Relaxed structures: amorphous SiO2/HfO2 with an oxide layer of 75% Cs and 25% Rb

Each slab has the added oxide between SiO2 below and HfO2 above. Learned potentials melted, quenched and relaxed it. DFT then relaxed only its middle, for up to 12 steps.

A slab (Cs6Hf24O100Rb2Si24), relaxed in r2SCAN:
156
Lattice="10.5 0 0 0 10.5 0 0 0 30" pbc="T T F"
O 0.985 2.749 5.109
O 1.237 5.369 5.235
O 4.037 5.784 5.306
O 2.121 0.061 5.482
O 10.129 0.573 5.483
O 2.299 7.861 5.46
O 9.185 4.072 5.691
Si 1.067 1.28 5.818
Si 0.334 4.105 5.806
O 6.572 4.59 5.794
Si 2.515 6.272 5.783
O 8.583 8.67 5.788
O 7.373 2.01 5.87
O 6.233 7.219 5.854
Si 5.492 5.781 6.12
Si 7.741 3.559 6.322
O 6.373 9.893 6.327
Si 1.964 9.177 6.357
Si 9.562 9.841 6.396
Si 7.108 8.425 6.487
Si 7.122 0.737 6.886
O 0.416 9.106 6.907
O 8.574 0.166 7.413
O 1.441 1.63 7.386
O 0.587 4.054 7.406
O 2.531 6.176 7.401
O 5.068 5.57 7.681
O 2.905 9.26 7.683
O 7.752 3.458 7.978
O 3.155 3.699 7.951
O 7.347 8.009 8.046
O 6.284 1.317 8.142
Si 1.657 3.068 8.123
Si 3.575 5.255 8.235
Si 7.112 2.413 9.056
Si 2.491 9.088 9.244
Si 7.501 8.442 9.592
O 1.348 2.919 9.676
O 1.287 8.086 9.707
O 8.507 2.036 9.847
O 3.551 5.516 9.829
O 3.844 8.504 9.906
O 8.764 9.436 9.939
O 2.154 0.005 9.971
O 6.292 9.414 10.017
O 6.034 2.802 10.175
O 7.524 7.154 10.577
Si 4.918 9.328 10.796
O 4.441 0.378 11.01
Si 0.688 8.061 11.229
Si 1.42 3.026 11.264
Si 2.853 0.377 11.409
Si 8.867 2.382 11.385
Si 3.668 5.184 11.423
O 9.948 7.044 11.396
Si 9.089 9.876 11.476
O 0.164 9.57 11.644
O 10.344 3.022 11.74
Si 6.059 3.102 11.802
O 2.268 4.322 11.752
O 5.021 4.377 11.802
O 2.175 1.75 11.921
O 7.739 3.374 11.984
Si 8.398 7.192 11.986
O 8.826 0.874 12.071
O 4.9 8.552 12.214
O 1.746 7.629 12.342
O 3.751 6.433 12.408
O 8.279 8.835 12.443
O 2.777 9.777 12.579
Si 3.327 8.069 12.786
O 5.715 2.158 13.005
O 8.118 6.261 13.193
Rb 6.043 10.246 13.907
Cs 0.462 5.463 14.011
O 3.444 8.103 14.419
Cs 5.695 5.656 14.524
Cs 0.647 10.403 14.601
Cs 8.188 2.908 15.025
O 0.474 2.528 16.066
Hf 2.897 7.802 16.32
Cs 3.946 1.911 16.547
O 2.877 5.801 16.464
O 0.941 8.06 16.55
O 8.119 4.941 16.927
Cs 7.624 8.016 17.079
O 5.414 4.319 17.19
O 2.963 9.598 17.401
Rb 0.32 5.335 17.527
O 4.556 7.553 17.523
O 10.324 0.008 17.675
Hf 0.317 1.894 17.824
Hf 4.186 5.583 17.997
Hf 7.147 4.287 18.403
Hf 0.819 8.942 18.404
O 2.079 2.124 18.681
O 9.365 2.947 18.72
O 6.384 2.391 18.788
O 2.317 7.484 18.94
O 9.79 7.753 18.876
O 5.969 5.809 19.216
Hf 3.868 9.039 19.158
O 5.867 8.741 19.444
O 3.203 5.003 19.597
O 4.399 0.402 19.88
O 1.966 10.032 19.866
O 8.403 5.134 19.991
Hf 2.508 1.389 20.47
Hf 5.857 1.7 20.509
O 0.434 5.202 20.523
Hf 9.539 3.501 20.606
Hf 9.524 6.784 20.581
Hf 6.005 7.192 20.585
Hf 2.209 6.32 20.652
O 4.034 7.652 20.996
O 0.746 2.453 21.067
O 4.203 2.598 21.095
O 7.731 2.617 21.12
O 7.821 7.753 21.138
O 0.737 7.729 21.154
O 2.462 1.254 22.747
O 5.971 1.257 22.745
O 9.472 1.257 22.74
O 2.46 6.506 22.749
O 5.969 6.511 22.745
O 9.467 6.51 22.751
O 2.465 3.778 22.947
O 5.968 3.782 22.937
O 9.466 3.784 22.939
O 2.475 9.031 22.944
O 5.974 9.034 22.935
O 9.477 9.032 22.943
Hf 0.714 2.664 23.23
Hf 4.217 2.666 23.232
Hf 7.719 2.666 23.226
Hf 0.724 7.914 23.237
Hf 4.224 7.917 23.23
Hf 7.723 7.917 23.231
Hf 2.475 0 24.332
Hf 5.976 -0.001 24.327
Hf 9.477 0.002 24.328
Hf 2.466 5.249 24.332
Hf 9.466 5.25 24.332
Hf 5.969 5.251 24.326
O 0.718 1.288 24.701
O 4.22 1.291 24.7
O 7.728 1.291 24.696
O 0.718 6.539 24.709
O 4.216 6.541 24.698
O 7.715 6.543 24.704
O 0.712 4.098 24.759
O 4.22 4.101 24.757
O 7.715 4.1 24.755
O 0.728 9.347 24.764
O 4.23 9.349 24.759
O 7.723 9.35 24.757

A slab (Cs6Hf24O100Rb2Si24), relaxed in r2SCAN:
156
Lattice="10.5 0 0 0 10.5 0 0 0 30" pbc="T T F"
O 3.092 10.142 5.142
O 5.09 1.649 5.16
O 2.459 2.173 5.175
O 7.808 2.2 5.425
O 2.63 7.328 5.449
Si 3.602 1.123 5.645
O 10.441 2.784 5.74
O 6.095 4.151 5.686
O 2.141 4.635 5.833
O 9.418 0.23 5.903
Si 6.279 2.517 5.877
O 0.182 6.115 5.895
Si 3.26 8.761 5.992
Si 1.507 3.139 6.072
Si 9.194 1.832 6.201
Si 1.749 6.162 6.225
O 4.846 8.746 6.216
O 8.343 5.433 6.332
O 9.32 8.074 6.46
O 6.265 6.781 6.632
Si 6.777 5.261 6.677
Si 9.443 6.507 6.831
O 7.219 9.412 6.755
Si 8.832 9.543 6.856
Si 6.088 8.315 7.122
O 3.617 1.126 7.276
O 6.202 2.205 7.475
O 2.619 8.9 7.47
O 1.699 2.822 7.667
O 8.988 1.961 7.826
O 1.749 6.509 7.833
O 6.53 4.688 8.177
Si 3.077 2.262 8.303
O 4.138 3.494 8.403
O 9.324 9.931 8.354
O 9.465 6.393 8.463
Si 2.61 7.685 8.545
Si 5.746 3.326 8.553
O 5.972 8.357 8.755
O 3.969 6.852 8.858
Si 9.127 0.888 9.056
O 2.894 1.599 9.758
Si 5.171 7.442 9.809
O 1.88 8.345 9.793
Si 9.932 5.894 9.905
O 10.447 1.134 9.966
O 7.872 0.799 10.097
O 6.035 2.979 10.071
O 9.786 4.46 10.379
O 6.078 6.377 10.597
O 0.025 7.008 10.905
O 4.421 8.352 10.906
Si 1.14 8.183 11.198
Si 3.124 1.526 11.359
Si 0.193 0.659 11.492
Si 5.686 3.068 11.641
O 0.415 9.549 11.618
Si 7.673 0.818 11.725
O 4.046 0.295 11.796
O 4.064 2.798 11.82
O 1.58 1.405 11.991
O 6.905 2.158 12.23
Si 6.062 6.065 12.244
O 9.254 0.894 12.294
O 2.241 7.798 12.334
O 6.656 10.173 12.284
O 5.966 4.445 12.374
Si 3.888 7.923 12.381
O 4.505 6.471 12.699
Si 5.13 10.433 13.022
O 7.236 6.622 13.088
Cs 9.177 4.278 13.227
O 4.498 8.959 13.448
O 5.167 0.911 14.225
Cs 3.106 4.451 14.511
O 0.527 3.785 15.227
Cs 6.994 8.091 15.624
Cs 0.52 1.031 16.067
Cs 6.502 4.57 16.134
Rb 7.043 1.135 16.18
Cs 0.559 7.987 16.394
O 4.716 6.712 16.763
O 1.962 5.61 16.858
Hf 0.27 4.411 17.001
O 8.866 9.781 17.099
O 9.276 5.781 17.215
O 9.259 2.913 17.311
Rb 3.899 9.655 17.437
Hf 3.532 6.092 18.084
O 4.784 1.367 18.51
O 2.045 0.985 18.617
O 1.517 3.773 18.589
O 4.322 4.217 18.561
O 2.477 7.731 18.639
O 7.308 0.87 18.784
O 7.168 4.356 18.782
O 7.686 7.806 18.907
Hf 8.662 9.77 19.01
Hf 3.324 2.548 19.131
Hf 8.465 2.593 19.11
Hf 8.586 5.933 19.144
O 0.043 9.234 19.559
O 9.694 1.115 19.699
O 4.975 6.331 19.845
O 10.422 6.394 19.801
O 9.508 4.114 19.933
O 5.074 9.488 19.945
Hf 1.035 0.595 20.242
Hf 5.848 0.872 20.22
Hf 1.37 7.82 20.238
Hf 5.79 4.408 20.28
Hf 0.897 4.474 20.371
Hf 6.165 7.913 20.361
O 4.647 2.655 20.677
O 1.906 2.559 20.788
O 7.199 2.611 20.779
O 2.219 5.964 20.802
O 7.343 6.001 20.839
O 7.476 9.607 20.826
O 2.212 9.574 20.875
O 0.909 0.823 22.449
O 0.904 4.318 22.449
O 6.159 0.818 22.461
O 6.154 4.312 22.463
O 0.906 7.82 22.451
O 6.156 7.809 22.462
O 3.438 0.817 22.645
O 3.434 4.322 22.647
O 3.436 7.82 22.647
O 8.687 0.815 22.654
O 8.681 4.313 22.662
O 8.684 7.815 22.657
Hf 2.321 2.569 22.928
Hf 7.57 2.563 22.949
Hf 2.32 6.07 22.93
Hf 7.57 6.064 22.949
Hf 2.321 9.57 22.931
Hf 7.573 9.565 22.945
Hf 4.904 0.816 24.041
Hf 10.162 0.816 24.04
Hf 4.903 4.317 24.043
Hf 10.162 4.314 24.041
Hf 4.903 7.816 24.043
Hf 10.16 7.816 24.041
O 0.957 2.569 24.406
O 6.2 2.563 24.421
O 0.956 6.067 24.407
O 6.201 6.061 24.422
O 0.955 9.571 24.405
O 6.199 9.565 24.412
O 3.757 2.568 24.457
O 9.014 2.563 24.474
O 3.757 6.07 24.462
O 9.016 6.067 24.471
O 3.757 9.568 24.465
O 9.014 9.567 24.471

A slab (Cs6Hf24O100Rb2Si24), relaxed in r2SCAN:
156
Lattice="10.5 0 0 0 10.5 0 0 0 30" pbc="T T F"
O 4.387 8.602 5.104
O 2.157 7.042 5.244
O 7.006 9.18 5.269
O 1.742 9.541 5.322
O 4.971 0.527 5.514
O 9.665 8.575 5.531
Si 2.89 8.423 5.679
Si 5.517 9.542 5.821
O 10.315 5.756 5.923
O 5.868 2.868 5.958
O 2.182 4.626 5.983
O 7.888 6.806 6.027
O 10.125 0.453 6.051
O 8.047 4.34 6.128
Si 8.16 8.385 6.103
Si 0.329 9.527 6.141
Si 1.388 6 6.221
O 3.144 2.26 6.267
Si 4.702 1.822 6.425
O 0.4 2.81 6.442
Si 8.85 5.644 6.592
Si 1.938 3.24 6.746
Si 7.188 3.207 6.85
Si 9.874 1.693 7.023
O 8.286 2.009 7.006
O 3.113 8.473 7.296
O 5.635 9.435 7.434
O 8.072 8.752 7.697
O 0.643 9.047 7.679
O 1.496 6.551 7.753
O 4.987 1.571 8.018
O 8.966 5.626 8.216
Cs 4.963 6.173 8.205
Si 1.843 8.073 8.22
O 1.97 3.516 8.331
O 6.578 3.609 8.32
O 10.328 1.296 8.508
Si 6.776 9.222 8.561
Si 5.472 2.686 9.09
O 7.204 0.121 9.245
O 4.251 3.631 9.48
O 6.178 8.296 9.73
Si 2.662 3.467 9.754
O 2.094 7.668 9.76
Si 9.115 5.531 9.87
Si 0.551 1.463 10.043
O 2.158 1.99 10.201
O 8.549 4.091 10.331
O 0.165 5.836 10.262
O 5.919 2.084 10.472
O 2.458 4.885 10.47
Si 1.646 6.293 10.647
O 8.336 6.725 10.605
O 0.489 10.482 10.622
Si 6.902 0.816 10.691
O 10.422 2.603 10.979
O 8.226 1.453 11.264
Si 5.886 8.661 11.343
Si 8.907 2.96 11.539
O 5.975 10.282 11.517
O 4.414 8.069 11.578
O 9.874 8.508 11.816
Si 0.518 9.654 12.044
O 2.107 6.692 12.125
Si 8.629 7.447 12.098
O 2.101 9.225 12.144
O 7.11 8.15 12.237
Si 3.054 7.98 12.586
O 8.631 3.449 12.979
O 0.178 0.123 13.283
O 8.822 6.558 13.351
Cs 6.018 5.379 13.694
O 3.695 7.71 13.994
Cs 3.571 1.663 14.051
Cs 0.331 4.863 14.503
O 1.35 8.825 14.764
Si 0.517 10.191 14.869
O 1.348 0.867 15.659
Rb 7.627 8.321 15.668
O 4.096 10.116 15.797
O 9.671 10.196 15.78
O 4.678 4.048 15.926
Hf 3.163 8.507 15.864
Cs 7.309 2.475 16.026
O 2.212 5.981 16.568
O 4.588 7.39 16.861
Hf 4.101 5.317 17.242
Hf 0.149 0.697 17.381
O 9.595 7.399 17.421
O 9.861 2.471 17.461
O 1.823 8.637 17.477
Hf 0.895 6.776 17.849
Rb 3.714 1.685 17.856
O 7.011 8.661 18.449
O 5.81 5.768 18.463
O 9.498 10.221 18.667
O 3.481 4.314 18.836
Hf 5.284 7.787 18.829
O 1.458 0.418 18.92
O 0.115 5.108 18.886
O 7.532 3.813 18.962
Hf 8.826 8.352 19.113
Hf 9.415 3.471 19.191
O 3.108 7.035 19.3
O 4.285 9.532 19.264
Hf 2.414 9.046 19.415
O 0.505 7.662 19.713
Cs 6.479 1.207 20.203
O 8.471 6.733 20.231
Hf 6.886 5.336 20.301
O 9.783 1.967 20.354
Hf 3.653 5.419 20.508
Hf 10.477 0.186 20.604
O 5.434 6.884 20.629
Hf 10.426 5.955 20.769
O 8.976 4.462 21.047
O 8.982 9.434 21.007
O 5.318 4.267 21.06
O 1.754 4.942 21.07
O 1.685 9.617 21.146
O 0.076 0.333 22.737
O 3.575 0.328 22.738
O 7.069 0.331 22.74
O 0.067 5.582 22.741
O 3.568 5.583 22.743
O 7.07 5.579 22.742
O 0.068 3.057 22.935
O 3.571 3.054 22.928
O 7.066 3.054 22.933
O 0.065 8.305 22.936
O 3.569 8.303 22.939
O 7.073 8.301 22.93
Hf 1.819 4.172 23.221
Hf 5.318 4.174 23.223
Hf 8.817 4.171 23.224
Hf 1.818 9.419 23.221
Hf 5.322 9.419 23.222
Hf 8.818 9.421 23.221
Hf 0.07 1.584 24.322
Hf 3.571 1.584 24.32
Hf 7.068 1.586 24.324
Hf 0.064 6.834 24.327
Hf 3.566 6.833 24.328
Hf 7.069 6.835 24.325
O 1.823 0.288 24.692
O 5.322 0.291 24.695
O 8.823 0.294 24.689
O 1.823 2.73 24.745
O 1.816 5.538 24.697
O 5.316 5.541 24.698
O 8.816 5.542 24.697
O 5.321 7.983 24.749
O 5.316 2.735 24.751
O 8.817 2.734 24.75
O 1.812 7.98 24.751
O 8.815 7.986 24.756

A slab (Cs6Hf24O100Rb2Si24), relaxed in r2SCAN:
156
Lattice="10.5 0 0 0 10.5 0 0 0 30" pbc="T T F"
O 2.104 0.169 5.248
O 1.002 2.716 5.185
O 2.278 7.878 5.207
O 9.487 4.816 5.303
O 1.642 5.239 5.314
O 3.65 2.209 5.45
O 10.461 9.365 5.51
Si 0.465 4.179 5.727
Si 2.14 1.703 5.8
Si 1.547 9.244 5.789
O 4.192 6.049 5.892
Si 2.596 6.413 5.912
O 9.032 7.354 5.893
O 7.857 9.764 5.856
O 5.622 3.816 6.049
O 6.905 5.936 5.95
O 6.033 1.217 6.222
Si 8.516 5.862 6.163
Si 9.152 8.893 6.321
Si 4.952 2.414 6.398
Si 5.515 5.344 6.565
Si 6.982 0.121 6.924
O 0.287 3.91 7.317
O 2.01 1.713 7.436
O 1.738 9.137 7.392
O 2.138 6.531 7.467
O 8.753 5.523 7.728
O 6.092 9.52 7.754
O 8.085 0.843 7.908
O 4.447 2.524 7.949
O 9.304 9.105 7.957
O 5.449 5.414 8.201
O 3.814 0.083 8.316
Si 2.284 7.912 8.289
Si 9.769 4.477 8.418
Si 3.244 1.565 8.478
O 3.886 8.082 8.538
Si 4.805 9.402 8.725
Si 9.219 0.058 8.85
O 9.031 3.202 9.107
O 0.081 0.653 9.266
O 1.397 7.91 9.649
Si 5.725 4.778 9.655
O 0.11 5.099 9.661
O 2.953 2.118 9.989
O 7.271 4.677 9.982
O 5.222 3.311 10.083
O 8.322 10.248 10.245
O 5.159 9.578 10.299
Cs 8.107 7.455 10.403
Si 8.234 3.463 10.485
O 5.162 5.829 10.757
O 2.618 5.968 10.822
Si 4.102 2.655 11.025
O 7.586 2.144 11.113
Si 1.537 7.154 11.06
Si 0.114 4.829 11.313
Si 8.048 0.617 11.612
O 9.084 4.281 11.609
Si 3.886 5.517 11.691
O 0.213 6.479 11.701
O 4.519 1.291 11.818
Si 5.176 10.279 11.763
Cs 1.193 0.7 11.924
O 3.834 3.913 12.069
O 1.098 3.956 12.141
O 2.148 8.207 12.134
O 6.684 10.411 12.248
O 9.102 0.642 12.761
O 4.413 9.282 12.803
O 4.019 6.537 12.965
Si 3.393 8.07 13.166
Cs 9.365 3.059 14.431
O 2.949 8.137 14.677
Cs 2.124 4.808 14.862
Rb 8.776 10.148 15.535
O 0.97 9.785 15.724
Si 1.858 8.449 15.916
Cs 4.95 1.458 15.974
Cs 6.023 5.88 16.004
O 0.925 7.129 16.007
O 7.314 2.941 16.45
O 8.949 5.301 16.459
O 2.105 1.733 16.698
O 2.783 8.893 17.174
Hf 10.016 6.61 17.444
O 8.685 8.107 17.403
Hf 1.453 0.011 17.683
O 3.688 4.361 17.705
Hf 8.277 3.856 17.819
O 10.159 2.95 17.918
O 9.976 0.257 18.007
Hf 1.903 3.269 17.972
O 1.045 5.166 18.075
O 0.477 8.366 18.64
O 6.552 4.94 18.698
O 4.527 1.591 18.788
Rb 5.189 8.658 18.915
O 1.497 1.585 19.163
O 9.204 5.434 19.189
Hf 8.908 9.157 19.157
O 7.386 10.492 19.168
O 7.996 2.584 19.524
Hf 9.871 1.693 19.579
Hf 4.233 4.873 19.584
O 2.559 9.963 19.693
Hf 6.284 1.492 19.94
O 2.549 3.679 19.948
O 2.666 6.434 19.915
O 7.836 7.678 19.971
Hf 0.755 5.111 20.096
Hf 1.715 8.172 20.18
Hf 3.257 1.334 20.28
Hf 7.349 5.857 20.276
O 5.342 6.408 20.487
O 5.122 3.268 20.613
O 10.042 10.337 20.558
O 4.954 0.135 20.714
O 10.429 3.357 20.658
O 0.15 6.918 20.707
O 1.288 1.593 22.242
O 6.535 1.589 22.23
O 1.292 5.09 22.249
O 6.538 5.096 22.233
O 1.289 8.586 22.242
O 6.537 8.587 22.237
O 4.009 1.581 22.43
O 9.264 1.591 22.432
O 4.014 5.084 22.439
O 9.265 5.088 22.436
O 4.012 8.582 22.436
O 9.263 8.589 22.43
Hf 5.125 3.333 22.714
Hf 10.382 3.339 22.73
Hf 5.131 6.834 22.724
Hf 10.383 6.839 22.727
Hf 5.126 10.334 22.719
Hf 10.38 10.338 22.722
Hf 2.544 1.58 23.827
Hf 7.792 1.588 23.816
Hf 2.547 5.081 23.832
Hf 7.792 5.088 23.819
Hf 2.544 8.58 23.827
Hf 7.795 8.588 23.819
O 1.252 3.333 24.205
O 3.696 3.328 24.249
O 6.5 3.34 24.181
O 1.252 6.84 24.204
O 6.502 6.839 24.198
O 8.942 6.84 24.245
O 1.253 10.338 24.193
O 6.5 10.344 24.188
O 8.941 10.338 24.245
O 8.94 3.337 24.251
O 3.696 6.83 24.254
O 3.695 10.33 24.252

A slab (Cs6Hf24O100Rb2Si24), relaxed in r2SCAN:
156
Lattice="10.5 0 0 0 10.5 0 0 0 30" pbc="T T F"
O 3.56 4.599 5.099
O 1.228 3.155 5.302
O 5.62 2.829 5.425
O 6.222 5.467 5.353
O 1.014 5.761 5.452
O 0.452 0.403 5.696
Si 5.069 4.354 5.745
O 6.392 0.08 5.81
Si 2.032 4.522 5.751
O 8.871 6.285 5.767
O 6.923 8.059 5.874
O 0.21 8.219 5.957
Si 7.275 6.494 6.108
Si 0.953 1.858 6.263
Si 10.4 6.647 6.253
Si 6.131 1.59 6.377
Si 10.399 9.663 6.629
Si 7.186 9.444 6.689
O 8.786 9.761 6.799
O 2.431 1.623 6.872
O 7.603 1.926 6.936
O 10.278 2.245 7.317
O 4.848 4.446 7.352
O 2.263 4.556 7.363
O 5.017 1.381 7.53
O 8.531 4.134 7.692
O 7.056 6.276 7.699
Si 8.781 2.547 7.824
O 0.083 6.417 7.863
Si 3.51 1.493 8.064
O 0.661 9.747 8.075
O 6.623 9.384 8.224
Si 3.548 4.322 8.321
Si 7.683 5.137 8.63
O 3.064 0.186 8.874
O 2.327 7.202 8.943
O 4.904 7.648 8.898
O 3.448 2.837 8.969
Si 0.922 6.452 9.206
Si 1.551 10.31 9.295
O 8.606 2.043 9.352
O 6.583 4.289 9.496
O 3.84 5.306 9.545
Si 5.985 8.679 9.531
Si 3.733 6.896 9.696
O 1.133 4.954 9.84
O 8.529 5.944 9.755
O 0.872 1.126 9.972
O 0.167 7.305 10.344
O 7.13 7.951 10.412
O 1.726 9.289 10.517
O 5.183 9.507 10.708
Si 8.661 2.563 10.88
O 9.517 3.932 10.975
Si 7.819 6.647 11.044
Si 6.22 4.129 11.117
Si 0.544 4.356 11.221
O 3.836 7.31 11.261
Si 0.62 1.513 11.528
O 7.251 2.863 11.554
O 4.851 3.749 11.721
O 6.843 5.556 11.735
O 9.513 1.505 11.777
O 1.263 3.001 11.768
Si 0.006 7.076 11.921
Si 4.604 8.595 12.013
Si 1.784 9.42 12.11
O 8.912 7.101 12.189
O 0.586 5.587 12.307
O 1.213 0.391 12.528
O 3.294 9.429 12.642
O 0.847 8.222 12.718
Rb 5.37 1.317 13.028
O 5.594 8.322 13.175
Cs 3.277 4.73 13.862
Cs 6.381 6.156 14.973
Rb 2.563 0.853 15.052
O 1.459 3.183 15.273
Cs 9.169 3.743 15.388
O 5.036 2.272 15.521
Cs 0.249 7.82 15.83
Cs 8.359 0.189 16.647
O 0.638 0 16.652
Cs 4.782 9.233 16.724
O 8.371 6.181 16.916
O 3.726 4.577 16.956
Hf 1.711 3.678 17.081
O 0.723 5.39 17.063
Hf 5.085 2.863 17.334
O 6.783 3.92 17.515
O 0.173 2.559 17.977
O 5.917 1.158 18.09
O 2.855 2.124 18.077
O 5.821 6.627 18.335
Hf 1.19 0.522 18.391
O 2.532 7.11 18.397
O 2.784 9.814 18.371
Hf 7.654 5.453 18.46
O 9.931 7.764 18.624
Hf 3.93 5.679 18.702
Hf 0.44 5.995 18.954
O 9.687 0.419 19.123
O 2.066 4.596 19.288
O 9.396 4.556 19.306
O 4.601 3.929 19.413
O 7.491 9.429 19.747
Hf 9.676 2.475 19.796
Hf 6.137 0.579 19.919
Hf 2.714 8.511 19.889
O 4.861 9.393 19.856
Hf 2.987 2.882 20.02
Hf 6.157 7.847 20.011
Hf 9.623 9.032 20.053
O 1.034 9.63 20.146
O 7.811 6.725 20.332
O 7.852 1.711 20.426
O 1.053 1.94 20.399
O 4.32 6.877 20.445
O 4.41 1.505 20.514
O 1.089 6.997 20.547
O 2.692 2.937 22.102
O 6.195 2.941 22.099
O 9.686 2.944 22.103
O 2.708 8.187 22.095
O 6.202 8.19 22.095
O 9.694 8.191 22.102
O 2.697 0.411 22.291
O 6.201 0.415 22.29
O 9.699 0.414 22.294
O 2.701 5.659 22.295
O 6.201 5.662 22.297
O 9.7 5.665 22.305
Hf 0.948 1.527 22.584
Hf 4.449 1.529 22.58
Hf 7.949 1.533 22.582
Hf 0.953 6.775 22.585
Hf 4.452 6.778 22.581
Hf 7.949 6.781 22.587
Hf 2.698 4.191 23.688
Hf 6.197 4.191 23.687
Hf 9.696 4.192 23.692
Hf 2.703 9.44 23.68
Hf 6.202 9.443 23.68
Hf 9.7 9.444 23.685
O 0.95 0.086 24.111
O 4.45 0.09 24.105
O 7.952 0.093 24.108
O 0.942 2.895 24.058
O 4.448 2.897 24.055
O 7.942 2.899 24.06
O 0.952 5.337 24.117
O 4.447 5.341 24.113
O 7.947 5.342 24.117
O 0.958 8.146 24.052
O 4.456 8.148 24.053
O 7.946 8.15 24.059

A slab (Cs6Hf24O100Rb2Si24), relaxed in r2SCAN:
156
Lattice="10.5 0 0 0 10.5 0 0 0 30" pbc="T T F"
O 8.038 7.598 5.163
O 1.297 8.131 5.248
O 9.515 9.741 5.186
O 1.598 0.231 5.413
O 1.614 5.299 5.366
O 8.597 4.931 5.548
O 6.602 9.758 5.642
O 2.584 2.646 5.662
Si 0.568 9.525 5.746
Si 8.099 9.102 5.793
O 4.185 0.449 6.124
Si 8.619 6.443 6.127
Si 1.216 6.733 6.089
Si 2.69 1.112 6.245
O 0.085 3.268 6.16
Si 1.607 3.85 6.17
O 10.165 6.702 6.528
Si 9.147 3.828 6.624
O 7.977 2.748 6.79
Si 5.559 10.349 6.782
O 2.138 6.81 7.424
O 8.351 9.051 7.405
O 0.426 9.484 7.372
O 6.371 1.012 7.529
O 7.773 6.522 7.5
O 2.039 4.202 7.689
O 2.243 1.185 7.815
O 9.152 0.88 7.99
Si 7.746 1.691 7.985
O 5.19 9.317 8.013
O 9.245 4.48 8.132
Si 9.56 9.828 8.16
Si 2.451 5.575 8.437
Si 8.066 5.465 8.68
O 4.051 5.562 8.682
O 6.657 4.666 8.759
Si 2.579 0.835 9.351
O 7.633 2.124 9.547
O 4.143 0.56 9.559
Si 5.271 4.952 9.552
Si 5.059 9.722 9.586
O 9.547 9.354 9.678
O 1.678 5.816 9.831
O 1.788 9.986 9.771
O 8.464 6.189 10.089
O 6.446 10.343 10.124
O 4.863 3.616 10.382
O 2.204 1.967 10.464
O 5.796 6.046 10.572
O 4.466 8.573 10.558
Si 7.216 1.095 10.748
Cs 10.3 3.552 10.774
Si 1.681 9.565 11.34
Si 9.368 9.575 11.27
Si 2.005 6.385 11.381
Si 7.92 7.012 11.435
Si 5.072 7.234 11.447
O 6.659 8.007 11.408
O 8.437 0.386 11.527
O 3.603 6.413 11.528
O 1.672 7.999 11.517
O 6.454 2.02 11.816
Si 5.241 3.11 11.875
O 9.071 8.106 11.883
O 0.25 10.074 11.918
Si 2.508 1.699 12.097
O 2.708 0.025 12.186
O 1.167 5.57 12.426
O 3.999 2.272 12.467
O 7.747 5.912 12.655
O 5.65 4.263 12.916
O 1.429 2.296 13.039
O 5.338 6.909 13.13
Si 6.326 5.646 13.502
Cs 5.458 10.099 13.57
Rb 9.974 3.848 14.129
O 7.924 0.031 14.775
Cs 0.574 0.163 14.902
Cs 1.859 6.856 14.94
Rb 8.352 7.867 15.045
O 6.58 5.572 15.068
O 7.714 3.122 15.435
Cs 3.774 3.468 15.388
Hf 7.611 1.25 16.161
O 5.42 1.258 16.185
O 0.022 8.32 16.364
O 9.57 5.149 16.496
Hf 7.637 4.615 16.754
O 9.525 1.416 16.92
Cs 5.153 8.403 17.112
O 6.91 6.283 17.763
O 7.004 0.174 17.914
O 6.672 3.101 17.946
O 1.474 6.547 18.039
Hf 5.225 1.526 18.131
Hf 0.221 8.357 18.236
O 1.421 10.136 18.159
O 3.604 2.64 18.254
O 0.84 3.193 18.285
Hf 10.492 5.1 18.292
Hf 10.496 1.188 18.585
O 8.673 4.472 18.836
O 4.272 0.052 18.96
O 9.485 6.88 19.011
O 9.463 9.794 18.957
O 3.676 8.13 19.472
Hf 7.587 6.532 19.586
Hf 2.403 3.3 19.673
O 3.597 4.911 19.695
Hf 7.706 10.278 19.704
O 8.956 1.639 19.805
Hf 7.544 3.139 19.801
Hf 2.59 6.561 19.8
Hf 2.657 9.895 19.768
O 6.893 8.402 20.043
O 1.504 1.363 20.189
O 6.349 1.451 20.172
O 1.041 4.932 20.207
O 1.23 8.338 20.227
O 6.587 4.891 20.309
O 2.433 3.142 21.877
O 7.685 3.142 21.881
O 2.436 6.642 21.873
O 7.687 6.641 21.879
O 2.435 10.143 21.875
O 7.686 10.142 21.879
O 5.155 3.14 22.071
O 10.405 3.143 22.071
O 5.16 6.641 22.07
O 10.407 6.643 22.07
O 5.157 10.143 22.071
O 10.407 10.142 22.067
Hf 1.021 1.394 22.358
Hf 6.273 1.392 22.363
Hf 1.021 4.894 22.357
Hf 6.272 4.89 22.361
Hf 1.023 8.392 22.356
Hf 6.274 8.392 22.361
Hf 3.684 3.14 23.461
Hf 8.935 3.141 23.465
Hf 3.686 6.641 23.458
Hf 8.936 6.642 23.463
Hf 3.685 10.141 23.461
Hf 8.938 10.141 23.462
O 2.39 1.394 23.833
O 7.642 1.394 23.838
O 2.389 4.897 23.832
O 7.64 4.893 23.837
O 2.391 8.395 23.831
O 7.641 8.395 23.836
O 4.832 1.391 23.888
O 10.084 1.39 23.885
O 4.83 4.89 23.883
O 10.083 4.893 23.886
O 4.832 8.39 23.884
O 10.084 8.392 23.884
